Relaxed point defects in InGaGeS (I212121)

Each is one defect in a periodic cell, named by the atoms that it adds and removes. Nearby atoms may have rearranged, and its site needn't be the most stable one. Unless it was free, the lattice is the bulk crystal's, which may come from another functional.

Ge in place of one S atom (Ga32Ge33In32S31, charge -2), relaxed in r2SCAN:
128
Lattice="-11.4055 11.6559 0 11.4055 11.6559 0 -11.4055 0 -11.9408" pbc="T T T"
Ga -12.817 2.872 -11.916
Ga -15.663 5.868 -11.933
Ga -18.549 8.703 -11.937
Ga -21.392 11.707 -11.911
Ga -4.266 11.694 -11.925
Ga -18.528 14.546 -11.93
Ga -12.836 20.362 -11.934
S -14.249 4.371 -10.599
S -8.559 4.374 -10.605
Ge -17.118 7.278 -10.571
Ge -11.409 7.296 -10.585
Ge -5.705 7.284 -10.566
S -19.972 10.19 -10.599
S -14.256 10.195 -10.621
S -8.54 10.205 -10.619
S -2.84 10.2 -10.597
Ge -17.129 13.099 -10.563
Ge -11.41 13.109 -10.614
Ge -5.697 13.12 -10.562
S -14.26 16.013 -10.629
S -8.554 16.023 -10.622
Ge -11.416 18.925 -10.576
Ge -11.414 1.456 -10.515
In -12.763 5.841 -8.961
In -7.087 5.827 -8.955
In -15.732 8.745 -8.969
In -10.021 8.744 -8.968
In -12.774 11.656 -8.981
In -7.081 11.655 -8.96
In -15.744 14.573 -8.971
In -10.056 14.57 -8.981
In -12.817 17.484 -8.964
In -7.101 17.475 -8.962
In -10.05 2.94 -8.891
In -4.334 8.747 -8.949
In -1.38 11.643 -8.884
In -18.506 11.659 -8.949
In -4.328 14.56 -8.943
In -10.081 20.39 -8.948
Ge -11.404 10.201 -7.35
Ge -11.408 16.04 -7.353
Ge -5.698 21.856 -7.353
Ge -5.688 4.383 -7.344
S -8.549 7.296 -7.313
S -2.841 7.303 -7.301
Ge -5.71 10.207 -7.334
Ge 0.064 10.213 -7.286
S -14.24 13.121 -7.314
S -8.558 13.125 -7.309
S -2.901 13.115 -7.322
S 2.907 13.141 -7.337
Ge -5.704 16.04 -7.346
Ge -0.071 16.043 -7.296
S -8.547 18.946 -7.303
S -2.851 18.957 -7.307
Ga -7.128 2.974 -5.974
Ga -9.96 5.762 -5.967
Ga -4.263 5.811 -5.982
Ga -12.822 8.773 -5.969
Ga -7.129 8.774 -5.98
Ga -1.434 8.826 -5.951
Ga -15.673 11.627 -5.983
Ga -9.971 11.621 -5.976
Ga -4.264 11.612 -5.962
Ga -12.826 14.615 -5.975
Ga -7.123 14.609 -5.975
Ga -9.98 17.462 -5.971
Ga -4.285 17.471 -5.961
Ga -7.1 20.42 -5.965
Ga 1.448 11.711 -5.911
Ga -1.423 14.532 -5.905
S -5.691 1.46 -4.659
S -5.71 7.28 -4.67
Ge 2.877 10.189 -4.655
Ge -8.543 4.364 -4.557
Ge -2.855 4.376 -4.597
S -11.405 7.278 -4.64
S 0.004 7.289 -4.634
Ge -14.263 10.195 -4.602
Ge -8.565 10.188 -4.594
S -11.404 13.11 -4.642
S -5.717 13.104 -4.647
Ge -0.009 13.099 -4.619
Ge -8.562 16.026 -4.602
Ge -2.878 16.034 -4.644
S -5.7 18.938 -4.63
Ge -2.892 10.191 -4.541
In -4.242 2.911 -2.991
In -7.167 5.828 -2.994
In -1.475 5.84 -2.985
In -9.952 8.728 -2.981
In -4.277 8.723 -2.993
In 1.49 8.775 -3.006
In -12.894 11.653 -2.979
In -7.19 11.657 -2.983
In -1.391 11.66 -3.029
In 4.193 11.665 -2.994
In -9.938 14.572 -2.98
In -4.211 14.56 -2.995
In 1.374 14.551 -3.032
In -7.177 17.477 -2.98
In -1.499 17.455 -2.996
In -4.246 20.404 -2.978
Ge -2.855 7.3 -1.371
Ge 2.856 7.301 -1.384
Ge -2.868 13.03 -1.413
Ge -8.559 13.118 -1.358
Ge 8.555 13.125 -1.363
Ge 2.863 13.198 -1.408
Ge -2.85 18.943 -1.379
Ge 2.846 18.93 -1.371
S 0.008 4.378 -1.318
S -5.721 10.195 -1.32
S 0.026 10.193 -1.316
S 5.713 10.214 -1.319
S -5.697 16.03 -1.322
S -0.003 16.044 -1.325
S 5.727 16.04 -1.322
S 0.002 21.866 -1.317
Ga -1.452 14.508 -0.062
Ga 1.444 5.877 0.001
Ga -1.404 8.724 -0.019
Ga 4.291 8.713 -0.002
Ga -4.295 11.703 0
Ga 1.47 11.721 -0.048
Ga 4.304 14.528 -0.003
Ga -4.274 17.524 0
Ga 1.405 17.509 -0.012

Ga in place of one Ge atom (Ga33Ge31In32S32, charge -1), relaxed in r2SCAN:
128
Lattice="-11.4055 11.6559 0 11.4055 11.6559 0 -11.4055 0 -11.9408" pbc="T T T"
Ga -12.779 2.914 -11.92
Ga -21.413 11.667 -11.908
Ga -11.417 1.45 -10.609
S -14.277 4.385 -10.622
S -8.546 4.388 -10.638
Ge -17.114 7.277 -10.575
Ge -11.415 7.272 -10.576
Ge -5.71 7.279 -10.565
S -19.939 10.168 -10.615
S -14.255 10.191 -10.615
S -8.552 10.194 -10.616
S -2.86 10.173 -10.628
Ge -17.124 13.109 -10.578
Ge -11.413 13.106 -10.572
Ge -5.705 13.105 -10.574
S -14.258 16.021 -10.616
S -8.552 16.022 -10.613
Ge -11.41 18.942 -10.574
In -10.023 2.828 -8.994
In -12.784 5.793 -8.964
In -7.104 5.815 -8.973
In -15.734 8.728 -8.957
In -10.04 8.733 -8.962
In -4.327 8.749 -8.969
In -12.795 11.649 -8.956
In -18.508 11.652 -8.961
In -7.091 11.654 -8.958
In -1.403 11.732 -8.986
In -15.744 14.563 -8.96
In -10.039 14.571 -8.958
In -4.322 14.567 -8.962
In -12.795 17.487 -8.962
In -7.096 17.489 -8.957
In -10.05 20.422 -8.956
Ge -0.047 10.228 -7.364
Ge -5.703 16.033 -7.353
Ge 0.041 15.997 -7.374
Ge -5.696 21.858 -7.353
Ge -5.71 4.374 -7.349
S -8.55 7.287 -7.306
S -2.849 7.293 -7.304
Ge -11.402 10.201 -7.341
Ge -5.701 10.202 -7.344
S -14.248 13.12 -7.3
S -8.552 13.122 -7.301
S -2.876 13.131 -7.262
S 2.88 13.102 -7.263
Ge -11.409 16.035 -7.343
S -2.834 18.939 -7.305
S -8.556 18.954 -7.302
Ga -7.116 2.937 -5.968
Ga -9.986 5.784 -5.988
Ga -4.273 5.791 -5.982
Ga -12.826 8.776 -5.967
Ga -7.126 8.778 -5.977
Ga -1.417 8.785 -5.978
Ga -15.671 11.616 -5.975
Ga -9.972 11.623 -5.965
Ga -4.282 11.635 -5.967
Ga 1.421 11.607 -5.985
Ga -12.825 14.609 -5.963
Ga -7.123 14.615 -5.975
Ga -1.41 14.618 -5.984
Ga -9.971 17.452 -5.971
Ga -4.268 17.451 -5.979
Ga -7.12 20.437 -5.976
S -5.694 1.444 -4.646
Ge -8.559 4.363 -4.613
Ge -2.866 4.367 -4.597
S -11.405 7.276 -4.646
S -5.703 7.277 -4.648
S 0.005 7.28 -4.645
Ge -14.258 10.197 -4.594
Ge -8.559 10.187 -4.595
Ge -2.866 10.193 -4.607
Ge 2.844 10.195 -4.607
S -11.405 13.107 -4.64
S -5.712 13.115 -4.647
S 0 13.105 -4.644
Ge -8.564 16.016 -4.596
Ge -2.852 16.022 -4.608
S -5.699 18.937 -4.648
In -4.236 2.895 -2.984
In -7.187 5.818 -2.992
In -1.477 5.833 -2.997
In -9.96 8.732 -2.993
In -4.245 8.741 -2.989
In 1.466 8.741 -2.995
In -12.898 11.66 -2.965
In -7.192 11.664 -2.985
In -1.486 11.655 -2.997
In 4.223 11.655 -2.994
In -9.932 14.556 -2.97
In -4.242 14.568 -2.998
In 1.462 14.566 -2.998
In -7.184 17.485 -2.991
In -1.486 17.484 -2.993
In -4.242 20.395 -2.987
S 0.019 4.42 -1.376
Ge -2.859 7.288 -1.381
Ge 2.858 7.302 -1.379
Ge -8.566 13.086 -1.351
Ge -2.854 13.117 -1.378
Ge 2.852 13.12 -1.378
Ge -2.855 18.938 -1.376
Ge 2.857 18.946 -1.383
S -0.002 21.828 -1.363
S -5.7 10.204 -1.331
S 0.004 10.206 -1.336
S 5.709 10.212 -1.335
Ge 8.569 13.148 -1.349
S -5.695 16.033 -1.341
S 0.006 16.035 -1.335
S 5.709 16.033 -1.333
Ga -4.276 5.867 0.001
Ga 1.439 5.873 -0.016
Ga -7.117 8.703 -0.002
Ga -1.421 8.704 -0.008
Ga 4.293 8.713 -0.007
Ga -4.276 11.692 -0.002
Ga 1.432 11.692 -0.005
Ga 7.152 11.693 -0.004
Ga -7.137 14.543 -0.014
Ga -1.42 14.539 -0.008
Ga 4.288 14.538 -0.004
Ga -4.279 17.521 -0.004
Ga 1.434 17.527 -0.004
Ga -1.424 20.363 -0.014

Ge in place of one S atom (Ga32Ge33In32S31, charge -1, atomic moments summing to 0.6 μB), relaxed in r2SCAN:
128
Lattice="-11.4055 11.6559 0 11.4055 11.6559 0 -11.4055 0 -11.9408" pbc="T T T"
Ga -7.113 8.715 -11.938
Ga -21.388 11.701 -11.934
Ga -4.263 11.691 -11.936
Ga -15.681 17.525 -11.934
S -14.253 4.381 -10.637
S -8.56 4.372 -10.609
Ge -17.114 7.279 -10.59
Ge -11.401 7.297 -10.592
Ge -5.708 7.285 -10.56
S -19.96 10.181 -10.636
S -14.249 10.202 -10.634
S -8.532 10.199 -10.597
S -2.841 10.195 -10.607
Ge -17.123 13.109 -10.576
Ge -11.406 13.112 -10.596
Ge -5.698 13.114 -10.573
S -14.265 16.027 -10.599
S -8.551 16.021 -10.628
Ge -11.418 18.919 -10.591
Ge -11.413 1.455 -10.546
In -12.791 5.848 -8.992
In -7.095 5.824 -8.955
In -15.727 8.743 -8.984
In -10.021 8.734 -8.957
In -4.329 8.748 -8.951
In -18.492 11.635 -8.985
In -12.775 11.652 -8.976
In -15.75 14.567 -8.957
In -10.047 14.577 -8.973
In -4.34 14.586 -8.977
In -12.806 17.496 -8.952
In -7.098 17.48 -8.975
In -10.053 20.377 -8.985
In -10.05 2.928 -8.919
In -1.377 11.645 -8.917
In -7.071 11.662 -8.947
S -2.915 13.122 -7.362
S 2.91 13.115 -7.363
Ge -5.706 16.046 -7.357
Ge -5.692 21.849 -7.366
Ge -5.703 4.384 -7.333
S -8.56 7.265 -7.286
S -2.842 7.314 -7.286
Ge -11.403 10.196 -7.348
Ge -5.703 10.197 -7.324
Ge 0.075 10.203 -7.339
S -14.238 13.119 -7.316
S -8.557 13.125 -7.31
Ge -11.403 16.044 -7.348
Ge -0.086 16.035 -7.338
S -8.544 18.946 -7.316
S -2.85 18.955 -7.317
Ga -7.129 2.934 -5.985
Ga -10.001 5.743 -5.974
Ga -4.265 5.811 -5.972
Ga -12.824 8.768 -5.974
Ga -7.131 8.764 -5.969
Ga -1.392 8.822 -5.977
Ga -15.666 11.617 -5.994
Ga -9.973 11.623 -5.979
Ga -4.262 11.638 -5.977
Ga 1.481 11.67 -5.968
Ga -12.821 14.611 -5.979
Ga -7.124 14.614 -5.985
Ga -1.492 14.555 -5.965
Ga -9.969 17.465 -5.975
Ga -4.293 17.481 -5.975
Ga -7.095 20.413 -5.982
S -5.686 1.447 -4.666
Ge 2.888 10.182 -4.661
S -5.714 13.113 -4.653
Ge -0.008 13.119 -4.74
Ge -2.853 4.369 -4.603
S -11.411 7.269 -4.645
S -5.698 7.286 -4.637
S 0.014 7.294 -4.643
Ge -14.262 10.189 -4.607
Ge -8.566 10.19 -4.6
Ge -2.804 10.267 -4.583
S -11.402 13.11 -4.648
Ge 2.81 15.946 -4.58
Ge -8.557 16.029 -4.605
Ge -2.893 16.045 -4.648
S -5.701 18.941 -4.639
In -4.239 2.904 -2.998
In -7.205 5.794 -3.008
In -1.463 5.832 -3.002
In -9.958 8.731 -2.993
In -4.212 8.77 -3.004
In 1.496 8.774 -3.013
In -12.888 11.65 -2.991
In -7.19 11.661 -2.993
In 4.211 11.651 -3.003
In 1.334 14.469 -2.961
In -9.939 14.572 -2.991
In -4.236 14.583 -3.003
In -7.18 17.487 -2.986
In -1.501 17.455 -3.002
In -4.243 20.397 -2.984
In -1.375 11.738 -2.941
Ge -2.832 7.302 -1.392
Ge 2.855 7.307 -1.382
Ge -8.557 13.121 -1.37
Ge -2.884 13.104 -1.379
Ge 8.559 13.118 -1.375
Ge 2.887 13.157 -1.385
Ge -2.852 18.936 -1.38
Ge 2.841 18.928 -1.391
S 0.012 4.381 -1.332
S -5.699 10.205 -1.345
S 0.045 10.214 -1.316
S 5.716 10.208 -1.322
S -5.703 16.041 -1.323
S -0.008 16.035 -1.323
S 5.718 16.035 -1.342
S 0.001 21.861 -1.329
Ga -1.41 2.877 0.001
Ga -4.266 5.876 -0.026
Ga 1.444 5.873 -0.009
Ga -7.126 8.699 -0.029
Ga -1.401 8.731 -0.025
Ga -4.29 11.697 -0.005
Ga 1.482 11.715 -0.01
Ga -7.127 14.548 0
Ga -1.449 14.534 -0.015
Ga 4.307 14.538 -0.004
Ga 1.415 17.508 -0.016
Ga -1.428 20.362 -0.005
